Relaxed surfaces of TaW (Cmmm)

Miller indices refer to the conventional cell with roughly a = 3.2 Å, b = 4.6 Å, c = 4.5 Å. A slab's termination, or an adsorbate's site, needn't be the most stable one. Unless it was free, the lattice is the bulk crystal's, which may come from another functional.

A (010) slab with H added as an adsorbate (HTa16W16), relaxed in r2SCAN with the first 16 atoms held:
33
Lattice="6.4515 4.5176 0 -6.4515 4.5176 0 0 0 21.8105" pbc="T T F"
Ta 0 0 6.183
Ta -3.226 4.518 6.183
Ta 0 4.518 6.183
Ta 3.226 4.518 6.183
W -1.613 2.259 6.361
W 1.613 2.259 6.361
W -1.613 6.776 6.361
W 1.613 6.776 6.361
W -3.226 2.259 8.508
W 0 2.259 8.508
W 3.226 2.259 8.508
Ta -4.839 4.518 8.489
Ta -1.613 4.518 8.489
Ta 1.613 4.518 8.489
Ta 4.839 4.518 8.489
W 0 6.776 8.508
W -1.609 2.262 10.806
W 1.609 2.262 10.806
Ta -3.224 4.512 10.819
Ta 0 4.52 10.821
Ta 3.224 4.512 10.819
W -1.617 6.773 10.806
W 1.617 6.773 10.806
Ta 0 9.032 10.832
W 0 6.74 12.947
W -3.22 2.256 12.952
W 0 2.271 12.968
W 3.22 2.256 12.952
Ta -4.841 4.492 13.146
Ta -1.626 4.507 13.134
Ta 1.625 4.507 13.134
Ta 4.84 4.492 13.146
H 0 0.793 14.166

A (010) slab with H added as an adsorbate (HTa16W16), relaxed in r2SCAN with the first 16 atoms held:
33
Lattice="6.4515 4.5176 0 -6.4515 4.5176 0 0 0 21.8105" pbc="T T F"
Ta 0 0 6.183
Ta -3.226 4.518 6.183
Ta 0 4.518 6.183
Ta 3.226 4.518 6.183
W -1.613 2.259 6.361
W 1.613 2.259 6.361
W -1.613 6.776 6.361
W 1.613 6.776 6.361
W -3.226 2.259 8.508
W 0 2.259 8.508
W 3.226 2.259 8.508
Ta -4.839 4.518 8.489
Ta -1.613 4.518 8.489
Ta 1.613 4.518 8.489
Ta 4.839 4.518 8.489
W 0 6.776 8.508
W -1.613 2.253 10.81
W 1.61 2.256 10.801
Ta -3.223 4.519 10.824
Ta -0.003 4.519 10.824
Ta 3.222 4.514 10.825
W -1.613 6.781 10.802
W 1.615 6.774 10.801
Ta 0.003 9.032 10.825
W -0.002 2.243 12.969
W 3.2 2.266 12.958
W 0.026 6.784 12.958
W 3.228 6.76 12.969
Ta -4.826 4.523 13.138
Ta 1.601 4.523 13.138
Ta 4.839 4.46 13.132
Ta -1.613 4.563 13.117
H -1.613 2.734 14.023

A (010) slab with S added as an adsorbate (STa16W16), relaxed in r2SCAN with the first 16 atoms held:
33
Lattice="6.4515 4.5176 0 -6.4515 4.5176 0 0 0 21.8105" pbc="T T F"
Ta 0 0 6.183
Ta -3.226 4.518 6.183
Ta 0 4.518 6.183
Ta 3.226 4.518 6.183
W -1.613 2.259 6.361
W 1.613 2.259 6.361
W -1.613 6.776 6.361
W 1.613 6.776 6.361
W -3.226 2.259 8.508
W 0 2.259 8.508
W 3.226 2.259 8.508
Ta -4.839 4.518 8.489
Ta -1.613 4.518 8.489
Ta 1.613 4.518 8.489
Ta 4.839 4.518 8.489
W 0 6.776 8.508
Ta -0.005 0.005 10.826
W -1.613 2.259 10.809
W 1.626 2.259 10.776
Ta -3.221 4.513 10.826
Ta -0.005 4.513 10.826
Ta 3.23 4.522 10.826
W -1.613 6.776 10.814
W 1.6 6.776 10.776
W 3.222 2.259 12.947
W 0.004 6.776 12.947
W 0.073 2.259 12.98
W 3.153 6.776 12.98
Ta -4.839 4.518 13.106
Ta 1.613 4.518 13.106
Ta -1.613 4.536 13.171
Ta 4.839 4.499 13.171
S -1.613 2.259 14.683

A (010) slab with S added as an adsorbate (STa16W16), relaxed in r2SCAN with the first 16 atoms held:
33
Lattice="6.4515 4.5176 0 -6.4515 4.5176 0 0 0 21.8105" pbc="T T F"
Ta 0 0 6.183
Ta -3.226 4.518 6.183
Ta 0 4.518 6.183
Ta 3.226 4.518 6.183
W -1.613 2.259 6.361
W 1.613 2.259 6.361
W -1.613 6.776 6.361
W 1.613 6.776 6.361
W -3.226 2.259 8.508
W 0 2.259 8.508
W 3.226 2.259 8.508
Ta -4.839 4.518 8.489
Ta -1.613 4.518 8.489
Ta 1.613 4.518 8.489
Ta 4.839 4.518 8.489
W 0 6.776 8.508
W -1.618 2.263 10.812
W 1.618 2.255 10.812
Ta -3.226 4.518 10.838
Ta 0.032 4.518 10.792
Ta 3.226 4.518 10.834
Ta 6.42 4.518 10.792
W -1.618 6.772 10.812
W 1.618 6.78 10.812
W 0 2.259 12.931
W 0 6.776 12.931
W -3.226 2.288 13.02
W -3.226 6.747 13.02
Ta -4.944 4.518 13.12
Ta -1.507 4.518 13.12
Ta 1.645 4.518 13.133
Ta 4.806 4.518 13.133
S -3.226 4.518 14.807

A (111) slab with H added as an adsorbate (HTa12W12), relaxed in r2SCAN with the first 12 atoms held:
25
Lattice="3.7738 5.2336 0 -4.6622 5.2336 0 0 0 21.7427" pbc="T T F"
Ta -4.654 5.232 6.211
Ta -1.842 5.232 6.211
Ta 0.97 5.232 6.211
W -0.975 2.577 6.31
W 1.837 2.577 6.31
W -0.013 7.81 6.31
Ta -2.827 3.905 8.476
Ta -0.015 3.905 8.476
Ta 2.797 3.905 8.476
W -3.733 6.51 8.469
W -0.921 6.51 8.469
W 1.891 6.51 8.469
Ta -0.947 2.557 10.765
W -1.891 5.185 10.776
W 0.92 5.188 10.777
Ta -2.793 7.789 10.774
Ta 0.014 7.793 10.771
W -0.92 10.416 10.769
W -2.794 3.877 12.939
W 0.003 3.89 12.931
Ta -3.786 6.441 13.043
Ta -0.957 6.445 13.035
Ta 1.837 6.477 13.03
W -1.817 9.121 12.958
H 1.36 3.011 13.985

A (111) slab with H added as an adsorbate (HTa12W12), relaxed in r2SCAN with the first 12 atoms held:
25
Lattice="3.7738 5.2336 0 -4.6622 5.2336 0 0 0 21.7427" pbc="T T F"
Ta -4.654 5.232 6.211
Ta -1.842 5.232 6.211
Ta 0.97 5.232 6.211
W -0.975 2.577 6.31
W 1.837 2.577 6.31
W -0.013 7.81 6.31
Ta -2.827 3.905 8.476
Ta -0.015 3.905 8.476
Ta 2.797 3.905 8.476
W -3.733 6.51 8.469
W -0.921 6.51 8.469
W 1.891 6.51 8.469
Ta -0.956 2.565 10.773
W -1.886 5.186 10.775
W 0.917 5.193 10.769
W 3.733 5.185 10.772
Ta -2.804 7.794 10.767
Ta 0.009 7.792 10.767
W -2.834 3.902 12.933
W -1.828 9.119 12.929
Ta 0.876 1.221 13.016
W 0.002 3.901 12.959
Ta -0.976 6.457 13.039
Ta 1.825 6.451 13.049
H -0.456 2.311 14.039

A (111) slab with H added as an adsorbate (HTa12W12), relaxed in r2SCAN with the first 12 atoms held:
25
Lattice="3.7738 5.2336 0 -4.6622 5.2336 0 0 0 21.7427" pbc="T T F"
Ta -4.654 5.232 6.211
Ta -1.842 5.232 6.211
Ta 0.97 5.232 6.211
W -0.975 2.577 6.31
W 1.837 2.577 6.31
W -0.013 7.81 6.31
Ta -2.827 3.905 8.476
Ta -0.015 3.905 8.476
Ta 2.797 3.905 8.476
W -3.733 6.51 8.469
W -0.921 6.51 8.469
W 1.891 6.51 8.469
Ta -0.953 2.56 10.771
W -1.885 5.181 10.785
W 0.922 5.186 10.776
W 3.736 5.186 10.777
Ta -2.797 7.791 10.766
Ta 0.018 7.786 10.757
W 0.045 3.875 12.93
W -1.838 9.116 12.933
Ta 0.877 1.238 13.025
W -2.793 3.859 12.966
Ta 1.843 6.472 13.043
Ta -0.948 6.487 13.056
H -2.411 5.448 14.056

A (111) slab with S added as an adsorbate (STa12W12), relaxed in r2SCAN with the first 12 atoms held:
25
Lattice="3.7738 5.2336 0 -4.6622 5.2336 0 0 0 21.7427" pbc="T T F"
Ta -4.654 5.232 6.211
Ta -1.842 5.232 6.211
Ta 0.97 5.232 6.211
W -0.975 2.577 6.31
W 1.837 2.577 6.31
W -0.013 7.81 6.31
Ta -2.827 3.905 8.476
Ta -0.015 3.905 8.476
Ta 2.797 3.905 8.476
W -3.733 6.51 8.469
W -0.921 6.51 8.469
W 1.891 6.51 8.469
W 3.738 5.189 10.724
Ta -0.943 2.561 10.773
W -1.884 5.182 10.781
W 0.92 5.183 10.792
Ta -2.799 7.795 10.779
Ta 0.007 7.789 10.771
W -2.778 3.872 12.912
W 0.011 3.894 12.995
Ta -3.828 6.377 13.029
Ta 1.804 6.466 12.999
W -1.799 9.174 12.962
Ta -1.013 6.436 13.083
S 1.814 2.652 14.669

A (111) slab with S added as an adsorbate (STa12W12), relaxed in r2SCAN with the first 12 atoms held:
25
Lattice="3.7738 5.2336 0 -4.6622 5.2336 0 0 0 21.7427" pbc="T T F"
Ta -4.654 5.232 6.211
Ta -1.842 5.232 6.211
Ta 0.97 5.232 6.211
W -0.975 2.577 6.31
W 1.837 2.577 6.31
W -0.013 7.81 6.31
Ta -2.827 3.905 8.476
Ta -0.015 3.905 8.476
Ta 2.797 3.905 8.476
W -3.733 6.51 8.469
W -0.921 6.51 8.469
W 1.891 6.51 8.469
Ta -2.804 7.793 10.717
Ta -0.954 2.563 10.771
W -1.893 5.185 10.783
W 0.928 5.192 10.779
W 3.734 5.187 10.785
Ta 0.017 7.8 10.789
W -0.011 3.894 12.919
Ta 0.939 1.338 13.033
W -2.792 3.877 12.993
Ta -0.938 6.466 13.013
W -1.901 9.053 12.964
Ta 1.88 6.494 13.086
S -0.847 10.285 14.683
